Relaxed surfaces of AuAl11Ti4 (I4/mmm)

Miller indices refer to the conventional cell with roughly a = 8.0 Å, c = 7.9 Å. A slab's termination, or an adsorbate's site, needn't be the most stable one. Unless it was free, the lattice is the bulk crystal's, which may come from another functional.

A (111) slab (55 Al, 5 Au and 20 Ti atoms), relaxed in r2SCAN:
80
Lattice="11.1619 0 0 5.4777 9.7254 0 0 0 23.9995" pbc="T T F"
Al 8.436 4.931 7.243
Al 2.861 0.046 7.277
Al 5.708 0.062 7.26
Al 8.537 0.084 7.253
Al 1.445 2.47 7.277
Al 7.055 2.487 7.259
Al 2.855 4.943 7.26
Al 5.629 4.927 7.259
Al 11.235 4.934 7.264
Al 4.263 7.397 7.253
Al 9.813 7.368 7.264
Au 0.116 0.068 7.39
Ti 4.256 2.487 7.504
Ti 9.808 2.584 7.599
Ti 7.065 7.277 7.599
Ti 12.604 7.367 7.583
Al 4.338 0.872 9.661
Al 9.912 0.894 9.667
Au 5.671 3.315 9.697
Al 8.387 3.323 9.713
Al 11.282 3.335 9.692
Al 2.889 3.352 9.661
Al 7.011 5.677 9.713
Ti 9.782 5.717 9.692
Al 12.608 5.728 9.71
Al 5.644 8.198 9.667
Al 8.442 8.193 9.692
Al 11.179 8.174 9.71
Al 14.021 8.195 9.667
Ti 7.155 0.811 9.761
Ti 1.563 0.914 9.825
Ti 4.218 5.837 9.761
Ti 15.374 8.986 11.901
Al 2.945 1.721 12
Al 5.751 1.741 11.964
Al 8.526 1.721 12
Al 11.301 1.702 12.036
Ti 12.729 4.079 12
Al 4.339 4.157 11.964
Al 9.923 4.179 11.987
Al 5.684 6.584 12
Al 8.511 6.595 11.987
Au 11.265 6.584 12
Al 14.019 6.573 12.013
Al 7.029 9.012 12.036
Al 12.607 8.989 12.013
Ti 9.801 9.089 12
Ti 7.156 4.183 12.098
Ti 4.327 2.529 14.175
Ti 9.897 2.632 14.238
Ti 7.151 7.332 14.238
Au 0.22 0.128 14.303
Al 3.002 0.091 14.339
Al 5.771 0.108 14.307
Al 8.665 0.12 14.287
Al 7.14 2.549 14.333
Al 1.552 2.571 14.339
Al 2.926 4.975 14.307
Al 5.725 4.971 14.333
Al 8.509 4.973 14.332
Al 11.352 4.994 14.29
Al 9.922 7.44 14.29
Al 4.357 7.491 14.287
Ti 12.748 7.451 14.307
Ti 7.245 0.859 16.401
Ti 9.927 5.802 16.416
Ti 4.303 5.891 16.401
Ti 1.635 0.955 16.496
Au 5.775 3.375 16.609
Al 4.446 0.973 16.722
Al 9.997 0.956 16.74
Al 3.029 3.396 16.722
Al 8.515 3.359 16.746
Al 11.345 3.381 16.739
Al 7.106 5.771 16.746
Al 12.717 5.801 16.736
Al 5.739 8.242 16.74
Al 8.513 8.225 16.739
Al 11.295 8.234 16.736
Al 14.094 8.238 16.757

A (211) slab (44 Al, 4 Au and 16 Ti atoms), relaxed in r2SCAN with the first 24 atoms held:
64
Lattice="6.8563 0 0 -0.168 11.1607 0 0 0 26.9092" pbc="T T F"
Al 0.084 0.105 11.432
Al 0.058 2.935 11.42
Au 0 5.685 11.432
Al -0.058 8.435 11.443
Al 2.239 7.058 12.248
Ti 2.229 9.829 12.157
Al 2.34 1.478 12.271
Ti 2.394 4.25 12.27
Al 4.618 5.722 13.029
Al 4.636 0.102 13.076
Al 4.627 2.912 13.052
Al 4.543 8.492 13.052
Ti 0.003 1.574 13.835
Al 0.058 4.346 13.833
Ti 0 7.156 13.947
Al -0.009 9.926 13.857
Au 2.397 0.139 14.673
Al 2.34 2.889 14.685
Al 2.313 5.72 14.673
Al 2.287 8.55 14.662
Ti 4.627 4.284 15.399
Al 4.636 1.513 15.489
Al 4.569 7.094 15.513
Ti 4.623 9.865 15.512
Al 2.371 4.27 7.371
Al 2.316 9.865 7.355
Ti 2.26 1.509 7.564
Ti 2.301 7.067 7.603
Al 4.605 5.672 8.033
Al 4.576 8.505 8.041
Al 4.613 2.844 8.057
Au 4.629 0.066 8.191
Al 6.798 1.435 8.879
Al -0.077 7.041 8.917
Ti 0.027 4.227 8.957
Ti 0.02 9.814 9.071
Al 2.375 0.104 9.806
Al 2.328 2.898 9.819
Al 2.261 5.637 9.837
Al 2.256 8.482 9.804
Al 4.617 4.315 10.557
Ti 4.461 7.12 10.629
Al 4.536 9.881 10.564
Ti 4.616 1.539 10.73
Al 0.138 0.187 16.266
Al 0.062 2.931 16.296
Al 0.008 5.728 16.319
Al -0.014 8.507 16.306
Ti 2.26 7.183 17.023
Al 2.428 4.369 17.09
Al 2.304 9.956 17.062
Ti 2.425 1.605 17.167
Al 4.694 0.134 18.039
Al 4.674 3.006 18.044
Au 4.648 5.716 18.046
Al 4.534 8.481 18.074
Ti -0.022 9.931 18.538
Ti 0.174 4.319 18.589
Al 0.031 1.562 18.87
Al -0.06 7.115 18.885
Al 2.335 5.737 19.412
Al 2.109 8.6 19.447
Al 2.272 0.121 19.485
Al 2.269 2.992 19.52

A (112) slab (44 Al, 4 Au and 16 Ti atoms), relaxed in r2SCAN with the first 24 atoms held:
64
Lattice="6.8563 0 0 0 11.2647 0 0 0 26.8407" pbc="T T F"
Al 4.401 1.398 11.38
Al 4.449 4.235 11.45
Al 4.449 7.03 11.45
Al 4.401 9.867 11.38
Al 6.688 0 12.224
Ti 6.688 2.718 12.224
Au 6.688 5.632 12.224
Ti 6.688 8.547 12.224
Al 2.071 4.235 12.997
Al 2.071 7.03 12.997
Al 2.119 1.398 13.067
Al 2.119 9.867 13.067
Ti 4.455 0 13.773
Al 4.375 2.816 13.829
Al 4.375 8.449 13.829
Ti 4.294 5.632 13.885
Al 6.631 4.235 14.592
Al 6.631 7.03 14.592
Al 6.679 1.398 14.661
Al 6.679 9.867 14.661
Au 2.061 0 15.435
Ti 2.061 2.914 15.435
Al 2.061 5.632 15.435
Ti 2.061 8.35 15.435
Al 6.843 2.812 7.384
Al 6.843 8.453 7.384
Ti 6.807 0 7.558
Ti 6.816 5.632 7.619
Al 2.281 1.381 8.099
Al 2.232 4.206 8.061
Al 2.232 7.059 8.061
Al 2.281 9.884 8.099
Au 4.443 0 8.921
Al 4.432 5.632 8.867
Ti 4.476 2.909 9.07
Ti 4.476 8.356 9.07
Al 6.724 1.425 9.781
Al 6.724 9.84 9.781
Al 6.765 4.215 9.858
Al 6.765 7.05 9.858
Al 2.158 2.804 10.577
Ti 2.224 5.632 10.592
Al 2.158 8.46 10.577
Ti 2.058 0 10.717
Al 4.284 1.37 16.197
Al 4.284 9.895 16.197
Al 4.335 4.23 16.273
Al 4.335 7.035 16.273
Al 6.638 2.813 17.027
Ti 6.692 5.632 16.975
Al 6.638 8.452 17.027
Ti 6.556 0 17.086
Al 2.003 1.42 17.949
Al 2.003 9.844 17.949
Al 2.037 4.221 18.055
Al 2.037 7.044 18.055
Ti 4.311 2.706 18.469
Ti 4.311 8.558 18.469
Au 4.211 5.632 18.685
Al 4.21 0 18.83
Al 6.45 1.45 19.443
Al 6.345 4.194 19.357
Al 6.345 7.071 19.357
Al 6.45 9.815 19.443
